Relaxed structures: P-4m2 AlInP2(001) [zincblende (100)] on R-3 La4Ti3O12(10-14)

4 cells of AlInP2(001) on 1 of La4Ti3O12(10-14), with [1-10] along [1-210]; the film is strained by −1.9% and −4.5% in the plane and +3.4% along its normal. The learned potential PET-MAD placed the film on the substrate, for up to three pairs of terminations. DFT then relaxed up to 6 Å on each side of the interface, with the rest of the substrate held and the rest of the film rigid, and the same atoms of each slab alone.

The interface (16 Al, 16 In, 20 La, 60 O, 32 P and 15 Ti atoms), relaxed in r2SCAN+rVV10:
159
Lattice="5.5496 0 0 0 10.8004 0 0 0 56" pbc="T T F"
O 5.124 5.248 6.766
La 5.199 3.057 7.261
O 4.414 0.734 7.795
O 5.278 8.518 7.913
Ti 5.392 6.598 7.953
O 1.58 10.659 8.088
La 2.609 8.466 8.619
O 1.194 3.181 8.793
O 1.391 6.423 8.823
Ti 5.471 10.429 8.793
O 4.096 3.354 9.21
O 4.173 6.457 9.259
La 2.748 1.23 9.645
O 3.855 9.797 10.027
O 0.038 1.12 10.094
Ti 0.077 3.112 10.369
O 1.105 9.56 10.476
La 2.774 5.04 10.602
O 0.352 4.849 11
O 2.547 7.534 10.987
La 0.008 7.34 11.189
O 1.744 2.701 11.376
Ti 2.744 9.196 11.717
O 4.412 2.777 11.879
O 2.99 0.451 12.176
La 5.545 0.202 12.314
O 4.377 8.87 12.638
O 4.01 6.045 12.685
Ti 2.775 2.246 12.917
O 1.539 9.247 13.149
O 1.173 6.421 13.196
La 0 4.16 13.496
O 2.454 4.064 13.565
O 1.229 1.687 13.978
Ti 2.775 6.063 14.084
O 4.001 2.016 14.425
La 0 7.913 14.71
O 5.183 10.452 14.784
O 3.141 7.691 14.919
La 2.775 10.23 14.992
O 4.324 5.327 15.278
Ti 0 1.28 15.619
O 1.546 5.656 15.724
O 0.32 3.279 16.138
La 2.775 3.184 16.206
O 1.602 0.922 16.507
O 1.236 8.897 16.554
Ti 0 5.097 16.786
O 4.314 1.298 17.017
O 3.948 9.273 17.065
O 5.229 6.916 17.433
La 2.775 7.011 17.365
O 4.004 4.538 17.847
Ti 0 8.914 17.953
O 1.226 4.868 18.294
La 2.775 10.764 18.579
O 2.409 2.503 18.653
O 0.366 10.543 18.787
La 0 2.282 18.861
O 1.549 8.179 19.147
Ti 2.775 4.132 19.487
O 4.321 8.508 19.593
O 3.095 6.13 20.007
La 0 6.035 20.075
O 4.01 0.948 20.423
O 4.377 3.773 20.375
Ti 2.775 7.949 20.654
O 1.22 1.355 20.851
O 1.576 4.194 20.944
O 2.421 9.773 21.334
La 5.515 9.911 21.258
O 1.304 7.279 21.744
Ti 2.744 0.99 21.833
O 4.071 7.785 22.055
La 0.028 2.799 22.396
O 5.107 5.293 22.615
O 3.172 2.629 22.747
La 2.706 5.173 23.08
O 4.082 0.193 23.202
Ti 5.475 7.015 23.219
O 1.351 0.694 23.325
O 0.3 9.045 23.643
La 2.751 8.94 23.839
O 1.189 3.644 24.391
O 1.397 6.813 24.354
O 4.133 6.977 24.523
Ti 5.544 10.696 24.662
La 2.775 1.761 25.017
O 5.194 1.718 25.225
O 3.786 4.023 25.575
O 4.257 9.708 25.714
O 1.555 10.381 25.684
Ti 0.024 3.681 25.835
La 0.037 7.553 26.254
O 0.672 5.28 26.447
In 2.608 4.783 27.361
In 2.771 10.033 27.461
P 1.046 3.052 28.257
P 4.195 0.975 28.391
P 4.1 6.333 28.525
P 1.143 8.643 28.69
Al 5.387 4.67 29.699
Al 2.581 1.944 29.775
Al 5.34 10.242 29.831
Al 2.611 7.404 30.003
P 3.949 3.386 31.085
P 1.204 0.705 31.21
P 1.179 5.976 31.178
P 4.02 8.826 31.216
In 5.332 2.069 32.752
In 2.622 4.698 32.771
In 5.389 7.41 32.764
In 2.586 10.139 32.786
P 3.985 0.676 34.365
P 1.21 3.377 34.365
P 3.985 6.077 34.365
P 1.21 8.777 34.365
Al 2.597 2.025 35.71
Al 5.372 4.725 35.71
Al 2.597 7.425 35.71
Al 5.372 10.125 35.71
P 1.206 0.677 37.053
P 3.981 3.378 37.053
P 1.206 6.078 37.053
P 3.981 8.778 37.053
In 5.371 2.029 38.651
In 2.596 4.729 38.651
In 5.371 7.429 38.651
In 2.596 10.129 38.651
P 3.985 0.676 40.248
P 1.21 3.377 40.248
P 3.985 6.077 40.248
P 1.21 8.777 40.248
Al 2.597 2.025 41.593
Al 5.372 4.725 41.593
Al 2.597 7.425 41.593
Al 5.372 10.125 41.593
P 1.206 0.677 42.936
P 3.981 3.378 42.936
P 1.206 6.078 42.936
P 3.981 8.778 42.936
In 5.371 2.029 44.534
In 2.596 4.729 44.534
In 5.371 7.429 44.534
In 2.596 10.129 44.534
P 3.997 0.696 46.126
P 1.2 3.36 46.124
P 3.997 6.096 46.126
P 1.2 8.76 46.124
Al 2.597 2.028 47.502
Al 5.373 4.726 47.484
Al 2.597 7.428 47.502
Al 5.373 10.127 47.484
P 1.484 0.389 48.892
P 3.708 3.672 48.892
P 1.484 5.79 48.892
P 3.708 9.072 48.892
In 5.362 2.022 49.259
In 5.362 7.423 49.259

The strained slab of P-4m2 AlInP2(001) [zincblende (100)] alone (16 Al, 16 In and 32 P atoms), relaxed in r2SCAN+rVV10:
64
Lattice="5.5496 0 0 0 10.8004 0 0 0 34.56" pbc="T T F"
In 2.622 4.724 6.631
In 2.622 10.125 6.632
P 4.278 0.964 7.04
P 0.964 3.086 7.04
P 4.278 6.363 7.04
P 0.963 8.487 7.04
Al 5.395 4.725 8.438
Al 5.395 10.125 8.438
Al 2.62 2.025 8.457
Al 2.62 7.425 8.456
P 1.243 0.657 9.805
P 3.996 3.393 9.805
P 1.243 6.058 9.805
P 3.996 8.793 9.805
In 5.393 2.023 11.389
In 2.618 4.724 11.415
In 5.392 7.423 11.389
In 2.618 10.123 11.415
P 4.006 0.671 12.999
P 1.232 3.372 12.999
P 4.006 6.072 12.999
P 1.232 8.772 12.999
Al 2.619 2.019 14.344
Al 5.394 4.72 14.344
Al 2.619 7.42 14.344
Al 5.394 10.12 14.344
P 1.228 0.672 15.687
P 4.002 3.373 15.687
P 1.228 6.073 15.687
P 4.002 8.773 15.687
In 5.392 2.024 17.285
In 2.617 4.724 17.285
In 5.392 7.424 17.285
In 2.617 10.124 17.285
P 4.006 0.671 18.882
P 1.232 3.372 18.882
P 4.006 6.072 18.882
P 1.232 8.772 18.882
Al 2.619 2.019 20.227
Al 5.394 4.72 20.227
Al 2.619 7.42 20.227
Al 5.394 10.12 20.227
P 1.228 0.672 21.57
P 4.002 3.373 21.57
P 1.228 6.073 21.57
P 4.002 8.773 21.57
In 5.392 2.024 23.169
In 2.617 4.724 23.169
In 5.392 7.424 23.169
In 2.617 10.124 23.169
P 4.018 0.691 24.76
P 1.221 3.355 24.759
P 4.018 6.091 24.76
P 1.221 8.755 24.759
Al 2.619 2.023 26.136
Al 5.395 4.721 26.118
Al 2.619 7.423 26.136
Al 5.395 10.121 26.118
P 1.505 0.384 27.527
P 3.729 3.667 27.526
P 1.505 5.784 27.527
P 3.729 9.068 27.526
In 5.383 2.017 27.893
In 5.383 7.418 27.893

The interface (16 Al, 16 In, 20 La, 60 O, 32 P and 15 Ti atoms), relaxed in r2SCAN+rVV10:
159
Lattice="5.5496 0 0 0 10.8004 0 0 0 57.6" pbc="T T F"
O 0.248 5.388 7.064
O 3.499 6.895 7.343
La 2.281 4.884 7.733
Ti 5.168 6.651 8.217
O 5.436 8.558 8.615
O 1.618 10.687 8.631
La 2.636 8.349 8.95
O 1.369 6.355 9.228
O 1.364 3.321 9.292
O 3.977 3.528 9.638
Ti 0.116 10.243 9.557
O 4.219 6.295 9.759
La 2.8 1.381 10.126
O 5.262 1.197 10.202
O 3.785 9.83 10.431
Ti 0.018 3.215 10.493
O 1.006 9.719 11.035
La 2.8 4.988 11.273
O 2.484 7.594 11.378
O 0.377 4.798 11.485
La 0.034 7.266 11.532
O 1.51 2.439 11.853
O 4.236 2.857 12.236
Ti 2.813 9.216 12.169
O 3.073 0.432 12.677
La 5.547 0.335 12.786
O 4.01 6.045 13.098
O 4.377 8.87 13.05
Ti 2.775 2.246 13.329
O 1.173 6.421 13.608
O 1.539 9.247 13.561
La 0 4.16 13.909
O 2.454 4.064 13.977
O 1.229 1.687 14.391
Ti 2.775 6.063 14.496
O 4.001 2.016 14.837
La 0 7.913 15.123
O 5.183 10.452 15.196
O 3.141 7.691 15.331
La 2.775 10.23 15.405
O 4.324 5.327 15.69
Ti 0 1.28 16.031
O 1.546 5.656 16.137
La 2.775 3.184 16.618
O 0.32 3.279 16.55
O 1.602 0.922 16.919
O 1.236 8.897 16.966
Ti 0 5.097 17.198
O 4.314 1.298 17.43
O 3.948 9.273 17.477
O 5.229 6.916 17.846
La 2.775 7.011 17.778
O 4.004 4.538 18.259
Ti 0 8.914 18.365
O 1.226 4.868 18.706
La 2.775 10.764 18.991
O 2.409 2.503 19.065
O 0.366 10.543 19.2
La 0 2.282 19.273
O 1.549 8.179 19.559
Ti 2.775 4.132 19.9
O 4.321 8.508 20.005
O 3.095 6.13 20.419
La 0 6.035 20.487
O 4.01 0.948 20.835
O 4.377 3.773 20.788
Ti 2.775 7.949 21.067
O 1.541 4.155 21.285
O 1.177 1.306 21.392
La 0.006 9.833 21.622
O 2.484 9.76 21.748
O 1.293 7.332 22.146
Ti 2.768 0.974 22.254
O 4.005 7.715 22.544
La 5.521 2.864 22.825
O 5.171 5.392 22.952
O 3.102 2.593 23.061
La 2.779 5.221 23.115
O 4.516 0.408 23.355
Ti 5.548 7.006 23.885
O 1.768 0.416 24.021
O 0.283 9.01 24.085
La 2.756 8.872 24.292
O 1.294 3.897 24.582
O 1.592 6.675 24.772
Ti 5.465 10.739 24.861
O 4.221 6.975 25.124
O 4.062 3.947 25.226
La 2.889 1.86 25.553
O 5.538 1.752 25.652
O 3.982 10.335 25.813
Ti 0.239 3.644 26.007
La 3.157 5.568 26.694
O 1.862 3.379 27.109
O 5.352 5.021 27.231
In 0.901 9.634 27.557
In 0.838 4.109 28.943
P 4.676 2.516 29.663
P 2.49 5.779 29.718
P 0.024 8.82 29.9
P 1.657 10.418 29.947
Al 0.623 1.451 31.142
Al 3.633 4.145 31.056
Al 0.992 6.951 31.124
Al 3.606 9.603 31.156
P 2.159 2.817 32.38
P 5.046 5.554 32.37
P 4.89 0.149 32.584
P 2.321 8.214 32.557
In 0.828 4.187 34.033
In 3.517 1.554 34.09
In 3.68 6.811 34.085
In 0.834 9.578 34.067
P 2.216 0.131 35.665
P 4.991 2.831 35.665
P 2.216 5.531 35.665
P 4.991 8.231 35.665
Al 0.828 1.479 37.01
Al 3.603 4.179 37.01
Al 0.828 6.879 37.01
Al 3.603 9.579 37.01
P 4.986 0.132 38.353
P 2.212 2.832 38.353
P 4.986 5.532 38.353
P 2.212 8.232 38.353
In 3.601 1.483 39.951
In 0.827 4.184 39.951
In 3.601 6.884 39.951
In 0.827 9.584 39.951
P 2.216 0.131 41.548
P 4.991 2.831 41.548
P 2.216 5.531 41.548
P 4.991 8.231 41.548
Al 0.828 1.479 42.893
Al 3.603 4.179 42.893
Al 0.828 6.879 42.893
Al 3.603 9.579 42.893
P 4.986 0.132 44.236
P 2.212 2.832 44.236
P 4.986 5.532 44.236
P 2.212 8.232 44.236
In 3.601 1.483 45.834
In 0.827 4.184 45.834
In 3.601 6.884 45.834
In 0.827 9.584 45.834
P 2.227 0.15 47.426
P 4.98 2.815 47.424
P 2.227 5.55 47.426
P 4.98 8.215 47.424
Al 0.828 1.483 48.802
Al 3.604 4.181 48.784
Al 0.828 6.883 48.802
Al 3.604 9.581 48.784
P 1.938 3.127 50.192
P 5.264 5.244 50.192
P 1.938 8.527 50.192
P 5.264 10.644 50.192
In 3.592 1.477 50.559
In 3.592 6.877 50.559
